Relaxed structures: P3121 GeO2(10-11) on R-3c Al2O3(01-12)

2 cells of GeO2(10-11) on 3 of Al2O3(01-12), with [1-210] along [01-1-1]; the film is strained by +3.8% and +0.6% in the plane and −0.7% along its normal. The learned potential PET-MAD placed the film on the substrate, for up to three pairs of terminations. DFT then relaxed up to 6 Å on each side of the interface, with the rest of the substrate held and the rest of the film rigid, and the same atoms of each slab alone.

The interface (60 Al, 36 Ge and 162 O atoms), relaxed in r2SCAN+rVV10:
258
Lattice="0 5.1145 0 -14.2472 0 0 0 0 50.4" pbc="T T F"
O -11.106 1.017 7.095
O -6.357 1.017 7.095
O -1.608 1.017 7.095
O -10.264 3.575 7.097
O -5.515 3.575 7.097
O -0.766 3.575 7.097
Al -9.633 0.123 7.504
Al -4.884 0.123 7.504
Al -0.135 0.123 7.504
Al -11.737 2.68 7.504
Al -6.988 2.68 7.504
Al -2.239 2.68 7.504
O -13.317 1.597 8.01
O -8.568 1.597 8.01
O -3.819 1.597 8.01
O -12.803 4.154 8.01
O -8.053 4.154 8.01
O -3.304 4.154 8.01
Al -11.89 0.474 8.785
Al -7.141 0.474 8.785
Al -2.392 0.474 8.785
Al -14.229 3.032 8.786
Al -9.48 3.032 8.786
Al -4.731 3.032 8.786
O -11.137 2.291 9.235
O -6.388 2.291 9.235
O -1.639 2.291 9.235
O -10.233 4.849 9.235
O -5.484 4.849 9.235
O -0.735 4.849 9.235
O -12.609 0.562 10.511
O -7.86 0.562 10.511
O -3.111 0.562 10.511
O -13.511 3.118 10.512
O -8.762 3.118 10.512
O -4.013 3.118 10.512
Al -11.872 2.348 10.897
Al -7.122 2.348 10.897
Al -2.373 2.348 10.897
Al -9.499 4.905 10.898
Al -4.75 4.905 10.898
Al -0.001 4.905 10.898
O -10.418 1.233 11.605
O -5.669 1.233 11.605
O -0.92 1.233 11.605
O -10.953 3.791 11.605
O -6.203 3.791 11.605
O -1.454 3.791 11.605
Al -11.873 0.119 12.313
Al -7.124 0.119 12.313
Al -2.374 0.119 12.313
Al -9.498 2.676 12.313
Al -4.749 2.676 12.313
Al 0 2.676 12.313
O -12.6 1.909 12.668
O -7.851 1.909 12.668
O -3.102 1.909 12.668
O -13.52 4.466 12.668
O -8.771 4.466 12.668
O -4.022 4.466 12.668
O -11.145 0.206 14.014
O -6.396 0.206 14.014
O -1.647 0.206 14.014
O -10.225 2.763 14.014
O -5.476 2.763 14.014
O -0.727 2.763 14.014
Al -11.873 1.996 14.369
Al -7.124 1.996 14.369
Al -2.374 1.996 14.369
Al -9.498 4.553 14.369
Al -4.749 4.553 14.369
Al 0 4.553 14.369
O -13.327 0.881 15.077
O -8.578 0.881 15.077
O -3.829 0.881 15.077
O -12.793 3.438 15.077
O -8.044 3.438 15.077
O -3.295 3.438 15.077
Al -9.498 2.323 15.785
Al -4.749 2.323 15.785
Al 0 2.323 15.785
Al -11.873 4.881 15.785
Al -7.124 4.881 15.785
Al -2.374 4.881 15.785
O -11.145 1.556 16.14
O -6.396 1.556 16.14
O -1.647 1.556 16.14
O -10.225 4.114 16.14
O -5.476 4.114 16.14
O -0.727 4.114 16.14
O -13.52 2.411 17.486
O -8.771 2.411 17.486
O -4.022 2.411 17.486
O -12.6 4.968 17.486
O -7.851 4.968 17.486
O -3.102 4.968 17.486
Al -11.873 1.643 17.841
Al -7.124 1.643 17.841
Al -2.374 1.643 17.841
Al -9.498 4.201 17.841
Al -4.749 4.201 17.841
Al 0 4.201 17.841
O -5.669 0.532 18.547
O -10.955 3.08 18.542
O -6.203 3.085 18.544
O -10.422 0.522 18.552
O -0.918 0.529 18.564
O -1.455 3.088 18.558
Al -9.511 1.963 19.24
Al -7.122 4.524 19.231
Al -4.743 1.976 19.27
Al 0 1.971 19.268
Al -11.872 4.522 19.269
Al -2.37 4.535 19.292
O -12.606 1.195 19.648
O -7.865 1.2 19.596
O -3.096 1.213 19.644
O -8.767 3.747 19.597
O -13.515 3.756 19.616
O -4.025 3.773 19.634
O -5.496 2.055 20.947
O -6.404 4.621 20.928
O -10.242 2.054 20.954
O -0.723 2.093 20.983
O -11.16 4.547 20.954
O -1.643 4.606 20.995
Al -7.134 1.285 21.271
Al -14.231 3.846 21.302
Al -9.531 3.805 21.262
Al -4.747 3.887 21.349
Al -11.883 1.26 21.376
Al -2.382 1.333 21.373
O -8.585 0.109 21.966
O -8.099 2.68 22.015
O -13.359 0.139 22.086
O -3.87 0.244 22.083
O -12.831 2.73 22.119
O -3.316 2.799 22.079
Al -7.137 4.117 22.617
Al -9.557 1.48 22.683
Al -0.019 1.581 22.726
Al -4.774 1.736 22.758
Al -2.429 4.295 22.835
Al -11.886 4.22 22.901
O -11.125 0.767 23.008
O -5.581 3.375 23.049
O -6.417 0.824 23.064
O -1.64 0.863 23.067
O -10.242 3.3 23.249
O -0.846 3.333 23.251
O -7.927 4.283 24.336
O -8.798 1.522 24.421
O -13.665 1.665 24.579
O -4.218 1.906 24.552
O -12.496 4.131 24.574
O -3.022 4.365 24.552
Ge -7.013 0.755 24.781
Ge -9.249 3.21 24.757
Ge -0.61 3.016 24.992
Ge -2.946 0.834 25.272
O -5.676 4.888 25.431
Ge -13.197 0.225 25.549
Ge -5.209 3.201 25.465
O -6.715 2.255 25.621
O -1.753 2.02 25.818
O -0.455 4.471 25.935
O -10.016 3.472 26.266
O -3.511 0.466 26.869
O -12.267 0.61 26.969
O -4.663 3.097 27.159
O -13.942 2.558 27.912
O -6.725 4.954 27.923
Ge -9.744 3.15 27.987
O -8.366 2.107 28.175
Ge -2.767 0.701 28.402
Ge -12.584 1.562 28.408
Ge -5.255 4.115 28.452
O -1.248 4.935 28.541
O -11.194 2.563 28.747
O -9.484 4.713 28.702
O -2.466 2.358 28.837
Ge -8.009 0.535 28.859
Ge -0.977 3.252 28.895
O -4.101 0.032 29.312
O -12.85 0.55 29.81
O -5.726 3.107 29.81
O -7.479 0.545 30.513
O -0.356 3.102 30.513
O -9.281 2.54 31.289
O -2.158 5.098 31.289
Ge -12.369 0.65 31.488
Ge -5.245 3.208 31.488
O -3.78 2.278 31.723
O -10.904 4.835 31.723
Ge -7.919 1.583 31.846
Ge -0.795 4.14 31.846
O -12.091 2.294 32.01
O -4.968 4.851 32.01
Ge -3.482 0.636 32.227
Ge -10.606 3.193 32.227
O -13.725 0.038 32.403
O -6.602 2.595 32.403
O -8.313 0.55 33.19
O -1.19 3.107 33.19
O -2.943 0.545 33.894
O -10.066 3.102 33.894
O -4.745 2.54 34.669
O -11.868 5.098 34.669
Ge -7.833 0.65 34.869
Ge -0.709 3.208 34.869
O -13.491 2.278 35.103
O -6.368 4.835 35.103
Ge -3.382 1.583 35.226
Ge -10.506 4.14 35.226
O -7.555 2.294 35.39
O -0.431 4.851 35.39
Ge -13.193 0.636 35.608
Ge -6.069 3.193 35.608
O -9.189 0.038 35.783
O -2.065 2.595 35.783
O -3.777 0.55 36.57
O -10.9 3.107 36.57
O -12.654 0.545 37.274
O -5.53 3.102 37.274
O -0.208 2.54 38.049
O -7.332 5.098 38.049
Ge -3.236 0.578 38.216
Ge -10.36 3.135 38.216
O -8.972 2.125 38.344
O -1.848 4.682 38.344
Ge -13.198 1.492 38.616
Ge -6.074 4.049 38.616
O -2.992 2.17 38.851
O -10.116 4.727 38.851
Ge -8.643 0.569 39.069
Ge -1.52 3.126 39.069
O -11.771 2.503 39.249
O -4.647 5.06 39.249
O -13.711 0.414 39.845
O -6.587 2.971 39.845
O -8.018 0.478 40.669
O -0.895 3.035 40.669
O -9.793 2.448 41.117
O -2.67 5.005 41.117
Ge -4.329 0.259 41.2
Ge -11.453 2.817 41.2
Ge -13.229 0.301 41.545
O -4.625 1.921 41.464
Ge -6.105 2.859 41.545
O -11.749 4.479 41.464
O -12.654 1.89 42.008
O -5.531 4.447 42.008
Ge -8.746 1.308 42.115
Ge -1.622 3.865 42.115
O -7.373 2.354 42.563
O -0.25 4.911 42.563
O -9.525 0.426 43.267
O -2.401 2.983 43.267

The strained slab of P3121 GeO2(10-11) alone (36 Ge and 72 O atoms), relaxed in r2SCAN+rVV10:
108
Lattice="0 5.1145 0 -14.2472 0 0 0 0 33.6" pbc="T T F"
O -1.294 2.169 7.316
O -8.418 4.741 7.308
O -11.152 0.114 7.823
O -4.024 2.679 7.823
O -6.846 2.217 8.128
O -13.976 4.76 8.162
Ge -7.308 0.555 8.369
O -12.911 2.248 8.431
Ge -0.189 3.094 8.387
O -5.785 4.819 8.422
Ge -2.568 2.092 8.567
Ge -9.684 4.665 8.566
Ge -12.588 0.554 8.71
Ge -5.466 3.124 8.698
O -8.635 0.598 9.579
O -2.894 0.679 9.551
O -1.521 3.132 9.59
O -10.001 3.25 9.551
O -12.15 0.359 10.394
O -5.051 2.915 10.387
O -13.797 2.512 11.187
O -6.672 5.082 11.187
Ge -2.578 0.62 11.297
Ge -9.7 3.192 11.299
Ge -12.46 1.506 11.689
O -8.245 2.302 11.675
Ge -5.345 4.061 11.686
O -1.122 4.845 11.668
O -2.384 2.206 12.004
O -9.507 4.783 11.997
Ge -8.032 0.616 12.095
O -11.085 2.496 12.086
Ge -0.911 3.159 12.095
O -3.959 5.033 12.086
O -12.857 0.536 13.062
O -5.733 3.094 13.062
O -7.486 0.531 13.766
O -0.363 3.089 13.766
O -9.289 2.527 14.541
O -2.165 5.084 14.541
Ge -12.376 0.637 14.741
Ge -5.253 3.194 14.741
O -3.788 2.264 14.975
O -10.911 4.822 14.975
Ge -7.926 1.569 15.098
Ge -0.803 4.127 15.098
O -12.098 2.28 15.262
O -4.975 4.838 15.262
Ge -3.489 0.623 15.479
Ge -10.613 3.18 15.479
O -13.732 0.024 15.655
O -6.609 2.581 15.655
O -8.321 0.536 16.442
O -1.197 3.094 16.442
O -2.95 0.531 17.146
O -10.073 3.089 17.146
O -4.752 2.527 17.921
O -11.876 5.084 17.921
Ge -7.84 0.637 18.121
Ge -0.716 3.194 18.121
O -13.498 2.264 18.355
O -6.375 4.822 18.355
Ge -3.39 1.569 18.479
Ge -10.513 4.127 18.479
O -7.562 2.28 18.642
O -0.438 4.838 18.642
Ge -13.2 0.623 18.86
Ge -6.076 3.18 18.86
O -9.196 0.024 19.035
O -2.072 2.581 19.035
O -3.784 0.536 19.822
O -10.908 3.094 19.822
O -12.661 0.531 20.526
O -5.537 3.089 20.526
O -0.216 2.527 21.301
O -7.339 5.084 21.301
Ge -3.244 0.564 21.468
Ge -10.367 3.122 21.468
O -8.979 2.111 21.596
O -1.855 4.668 21.596
Ge -13.205 1.479 21.868
Ge -6.081 4.036 21.868
O -2.999 2.156 22.103
O -10.123 4.714 22.103
Ge -8.65 0.556 22.321
Ge -1.527 3.113 22.321
O -11.778 2.489 22.501
O -4.654 5.047 22.501
O -13.718 0.4 23.097
O -6.594 2.958 23.097
O -8.026 0.464 23.921
O -0.902 3.022 23.921
O -9.8 2.435 24.369
O -2.677 4.992 24.369
Ge -4.337 0.246 24.452
Ge -11.46 2.803 24.452
O -4.632 1.908 24.716
O -11.756 4.465 24.716
Ge -13.236 0.288 24.797
Ge -6.113 2.845 24.797
O -12.662 1.876 25.26
O -5.538 4.434 25.26
Ge -8.753 1.294 25.367
Ge -1.629 3.851 25.367
O -7.381 2.34 25.815
O -0.257 4.898 25.815
O -9.532 0.413 26.519
O -2.408 2.97 26.519
